Relaxed surfaces of LaYAl2O6 (Pmn21)

Miller indices refer to the conventional cell with roughly a = 7.5 Å, b = 5.3 Å, c = 5.3 Å. A slab's termination, or an adsorbate's site, needn't be the most stable one. Unless it was free, the lattice is the bulk crystal's, which may come from another functional.

A (010) slab (8 Al, 4 La, 24 O and 4 Y atoms), relaxed in r2SCAN:
40
Lattice="5.2995 0 0 0 7.4934 0 0 0 25.934" pbc="T T F"
O 3.664 1.677 8.02
O 3.664 5.817 8.02
La 2.734 3.747 8.556
O 0.427 0 8.85
O 5.193 3.747 8.849
Al 5.164 1.783 9.035
Al 5.164 5.71 9.035
Y 2.665 0 9.122
O 1.496 2.103 10.017
O 1.496 5.39 10.017
O 4.196 1.726 10.557
O 4.196 5.768 10.557
Y 0.123 3.747 11.291
O 2.42 0 11.473
Al 2.668 1.881 11.619
Al 2.668 5.613 11.619
O 3.064 3.747 11.665
La 0.009 0 11.83
O 1.112 2.175 12.693
O 1.112 5.318 12.693
O 3.762 1.571 13.241
O 3.762 5.922 13.241
La 2.659 3.747 14.104
O 0.415 0 14.269
Al 0.019 1.866 14.315
Al 0.019 5.627 14.315
O 5.07 3.747 14.461
Y 2.772 0 14.643
O 1.547 2.021 15.377
O 1.547 5.472 15.377
O 4.146 1.644 15.917
O 4.146 5.85 15.917
Y 0.016 3.747 16.812
Al 2.514 1.963 16.899
Al 2.514 5.53 16.899
O 2.543 0 17.085
O 3.077 3.747 17.084
La 0.084 0 17.378
O 1.014 2.07 17.914
O 1.014 5.424 17.914

A (010) slab (8 Al, 4 La, 24 O and 4 Y atoms), relaxed in r2SCAN:
40
Lattice="5.2995 0 0 0 7.4934 0 0 0 26.1083" pbc="T T F"
O 4.249 1.898 8.084
O 4.249 5.595 8.084
O 2.372 0 8.849
Y 5.095 3.747 8.927
La 5.253 0 8.95
Al 2.785 1.803 9.179
O 2.879 3.747 9.212
Al 2.785 5.691 9.179
O 1.126 2.086 10.048
O 1.126 5.407 10.048
O 3.756 1.535 10.692
O 3.756 5.958 10.692
Al 0.032 1.819 11.649
La 2.612 3.747 11.62
Al 0.032 5.674 11.649
O 0.423 0 11.683
O 5.077 3.747 11.684
Y 2.679 0 12.038
O 1.472 2.053 12.879
O 1.472 5.44 12.879
O 4.122 1.694 13.23
O 4.122 5.8 13.23
Y 0.029 3.747 14.071
O 2.427 0 14.424
O 3.073 3.747 14.425
La 5.262 0 14.488
Al 2.682 1.927 14.459
Al 2.682 5.566 14.459
O 1.107 2.211 15.416
O 1.107 5.282 15.416
O 3.776 1.66 16.06
O 3.776 5.833 16.06
O 0.229 0 16.896
Al 0.136 1.944 16.929
Al 0.136 5.549 16.929
Y 2.446 0 17.181
La 2.604 3.747 17.158
O 5.022 3.747 17.259
O 1.599 1.849 18.024
O 1.599 5.645 18.024

A (211) slab (16 Al, 8 La, 48 O and 8 Y atoms), relaxed in r2SCAN with the first 32 atoms held:
80
Lattice="7.519 0 0 0.0487 10.6153 0 0 0 26.0042" pbc="T T F"
O 4.676 0.609 11.241
Al 2.812 0.643 11.634
Al 6.544 0.621 11.65
O 4.698 5.682 11.577
Al 6.596 5.948 11.631
La 4.767 8.644 11.592
Y 1.148 8.673 11.563
La 4.619 3.249 11.679
Al 2.809 5.932 11.653
O 0.941 6.341 11.667
Y 0.818 3.15 11.778
O 0.914 0.696 11.9
O 6.429 2.142 12.783
O 2.544 4.399 12.753
O 2.972 9.758 12.805
O 6.319 7.355 12.877
O 6.707 4.772 13.128
O 3.122 1.763 13.16
O 3.091 7.032 13.199
O 6.327 10.131 13.18
O 0.941 8.561 13.894
O 0.914 3.019 14.231
La 0.983 5.981 14.246
Y 4.883 6.01 14.217
La 0.835 0.586 14.333
Al 2.812 3.285 14.285
Al 6.544 3.269 14.307
O 4.676 3.678 14.32
Al 2.809 8.574 14.304
Al 6.596 8.596 14.288
Y 4.553 0.487 14.432
O 4.698 8.648 14.554
O 6.446 4.961 8.047
O 3.041 6.896 8.044
O 6.583 10.286 8.006
O 3.002 1.577 8.07
O 0.95 3.252 8.691
La 0.951 0.657 8.791
La 0.915 5.94 8.834
O 0.952 8.453 8.882
Y 4.761 0.645 8.953
Y 4.657 5.805 9.044
O 4.67 8.912 9.036
Al 2.776 3.08 9.097
O 4.697 3.323 9.136
Al 6.634 3.488 9.089
Al 2.879 8.376 9.061
Al 6.602 8.808 9.072
O 6.67 1.813 10.011
O 2.725 4.781 9.992
O 6.373 7.113 9.961
O 2.599 10.028 10.134
O 6.877 4.424 10.616
O 2.922 7.462 10.612
O 6.856 9.697 10.64
O 2.573 2.188 10.651
O 6.3 1.738 15.319
O 2.603 4.735 15.378
O 6.655 7.102 15.372
O 2.719 10.077 15.365
O 2.922 2.075 15.873
O 6.773 4.45 15.935
O 2.637 7.434 15.92
O 6.864 9.75 15.967
O 4.676 5.91 16.82
Al 2.718 0.405 16.898
Al 6.573 0.861 16.884
Al 2.742 5.714 16.853
Al 6.621 6.122 16.883
O 4.676 0.457 16.983
O 0.943 0.908 16.971
Y 0.988 3.262 16.957
La 4.705 3.322 17.003
Y 0.912 8.438 17.107
La 4.665 8.565 17.072
O 0.937 6.039 17.157
O 6.588 2.357 17.902
O 2.733 4.226 17.922
O 2.625 9.542 17.947
O 6.546 7.586 17.977

A (210) slab (16 Al, 8 La, 48 O and 8 Y atoms), relaxed in r2SCAN:
80
Lattice="5.2995 0 0 0 13.0366 0 0 0 27.6457" pbc="T T F"
O 2.416 11.946 7.458
O 3.364 5.461 7.792
La 2.729 0.905 8.274
O 5.047 0.775 8.602
Y 2.629 7.325 8.629
O 0.483 7.413 8.583
Al 2.604 10.741 8.648
Al 2.633 4.229 8.748
O 1.24 3.186 8.757
O 3.682 9.369 8.926
O 1.08 10.154 9.345
O 3.857 3.204 9.518
Al 5.277 8.684 9.815
Al 0.087 2.126 9.867
La 5.198 5.376 9.896
O 3.12 11.852 10.025
Y 0.056 12.125 10.02
O 2.256 5.409 10.057
O 1.545 0.99 10.451
O 4.007 7.356 10.605
O 4.145 1.078 11.047
O 1.4 7.81 10.953
O 0.46 3.241 11.452
O 4.99 9.694 11.52
La 2.631 9.763 11.535
Y 2.732 2.993 11.65
Al 2.615 6.462 11.571
Al 2.695 12.991 11.558
O 1.184 11.894 11.973
O 3.802 5.059 12.118
O 1.13 5.722 12.463
O 3.817 11.94 12.642
Y 0.054 7.717 12.889
O 2.382 1.125 13.003
Al 0.019 4.309 12.998
Al 5.289 10.839 13.039
La 0.008 0.999 13.132
O 3.076 7.527 13.082
O 1.365 9.646 13.594
O 4.073 3.008 13.697
O 1.423 3.395 13.949
O 4.015 9.793 14.052
La 2.658 5.405 14.514
Al 2.668 2.094 14.648
O 5.031 5.278 14.642
Al 2.639 8.601 14.607
O 0.426 11.913 14.564
Y 2.703 11.723 14.756
O 1.167 7.5 15.004
O 3.78 0.681 15.182
O 1.152 1.345 15.528
O 3.834 7.546 15.673
Y 0.082 3.41 15.996
Al 0.046 6.449 16.088
O 2.341 9.746 16.126
La 5.28 9.677 16.111
Al 5.265 12.978 16.075
O 3.11 3.162 16.194
O 1.495 5.326 16.599
O 4.05 11.629 16.693
O 1.357 12.084 17.041
O 4.194 5.414 17.195
O 4.905 0.994 17.589
Y 2.706 7.315 17.626
O 0.47 7.588 17.621
La 2.548 1.027 17.75
Al 2.737 4.277 17.779
Al 2.627 10.756 17.831
O 1.207 3.2 18.128
O 3.73 9.286 18.301
O 1.033 10.071 18.719
Al 5.282 2.175 18.898
O 3.889 3.218 18.888
O 2.397 5.629 19.044
Al 5.254 8.699 18.997
Y 5.279 12.115 19.017
O 3.133 12.027 19.063
La 0.08 5.498 19.371
O 0.714 0.943 19.853
O 5.066 7.494 20.188

A (001) slab (8 Al, 4 La, 24 O and 4 Y atoms), relaxed in r2SCAN with the first 16 atoms held:
40
Lattice="5.3339 0 0 0 7.4934 0 0 0 25.9544" pbc="T T F"
O 1.428 3.747 11.422
La 4.088 0 11.687
Al 1.314 1.871 11.7
Al 1.314 5.622 11.7
Y 3.785 3.747 11.757
O 1.294 0 12.121
O 5.147 2.174 12.835
O 5.147 5.319 12.835
O 2.567 2.101 13.119
O 2.567 5.392 13.119
O 3.906 0 14.072
La 1.246 3.747 14.337
Y 1.549 0 14.407
Al 4.02 1.875 14.35
Al 4.02 5.618 14.35
O 4.04 3.747 14.77
O 2.301 1.809 8.078
O 2.301 5.684 8.078
O 4.289 0 8.654
Y 1.267 0 8.882
La 1.345 3.747 8.954
Al 3.821 1.785 9.099
O 4.062 3.747 9.141
Al 3.821 5.708 9.099
O 0.141 1.673 10.154
O 0.141 5.82 10.154
O 2.82 1.693 10.593
O 2.82 5.801 10.593
O 0.212 1.594 15.379
O 0.212 5.899 15.379
O 2.761 1.691 15.868
O 2.761 5.802 15.868
Al 1.133 1.835 16.917
Al 1.133 5.659 16.917
O 1.56 3.747 16.973
Y 3.863 3.747 17.009
La 4.014 0 17.226
O 1.409 0 17.379
O 4.937 2.051 17.885
O 4.937 5.443 17.885

A (111) slab (16 Al, 8 La, 48 O and 8 Y atoms), relaxed in r2SCAN with the first 30 atoms held:
80
Lattice="7.519 0 0 -3.7352 8.3836 0 0 0 28.9555" pbc="T T F"
O 0.914 3.054 12.073
O -1.09 4.705 12.452
Y 1.1 0.445 12.588
La 4.718 0.427 12.625
O 3.122 4.465 12.93
O 2.923 1.867 13.423
O -2.843 6.649 13.425
O 0.914 5.996 13.549
Al -0.975 6.257 13.541
Al 2.812 6.265 13.515
O 6.279 2.339 13.66
O 2.535 7.994 14.252
La 0.835 3.72 14.415
Y 4.553 3.657 14.54
O -0.693 7.789 14.66
O 0.893 1.077 14.835
O -1.24 5.151 15.071
Al 2.76 1.218 15.22
Al 6.547 1.234 15.197
O 2.923 5.623 15.307
O 4.649 1.368 15.433
O 2.645 3.019 15.813
Y 1.1 7.142 15.949
La -2.801 7.124 15.985
O -0.662 2.779 16.29
O 6.658 0.181 16.783
O 0.893 4.964 16.785
O 4.649 4.31 16.909
Al -0.972 4.579 16.875
Al 2.76 4.571 16.902
O -1.931 5.381 7.529
Y -2.795 7.244 7.884
O 0.947 4.347 8.111
O 3.455 3.131 8.236
O 2.504 0.217 8.445
O 6.821 0.625 8.565
Al -0.669 4.843 8.556
Al 2.598 4.581 8.652
O 3.035 6.262 8.95
Y 4.88 1.905 9.227
La 1.095 2.046 9.189
O -1.017 3.486 9.755
O -0.633 6.119 9.781
Al -0.846 7.932 10.136
Al 2.836 7.923 10.107
O 1 8.244 10.163
O -2.797 7.681 10.278
O 2.488 4.14 10.418
O 2.588 1.322 10.896
La 4.63 5.413 11.039
O 6.835 1.117 11.285
Y 0.843 5.422 11.286
O 4.687 2.775 11.472
O 2.589 6.825 11.699
Al -0.981 2.88 11.846
Al 2.818 2.931 11.839
O -0.805 7.347 12.008
O 2.6 0.661 17.026
O -1.25 6.286 17.606
La 4.588 1.968 17.722
Y 0.856 1.94 17.788
O 3.004 6.125 17.912
O 0.875 7.86 18.348
O 2.505 3.465 18.392
Al 2.804 7.891 18.569
O -2.845 8.1 18.607
Al -0.997 7.909 18.65
O -0.679 3.92 18.864
O 6.51 1.313 19.128
Y 4.769 5.583 19.253
La 1.01 5.587 19.66
O 2.574 1.272 19.785
Al 2.896 2.992 20.102
O 4.642 3.314 20.123
Al -1.195 2.758 20.162
O -1.17 6.812 20.175
O 3.015 7.09 20.27
O 2.045 4.166 20.981
La 0.694 0.286 21.076
O -0.293 2.203 21.501
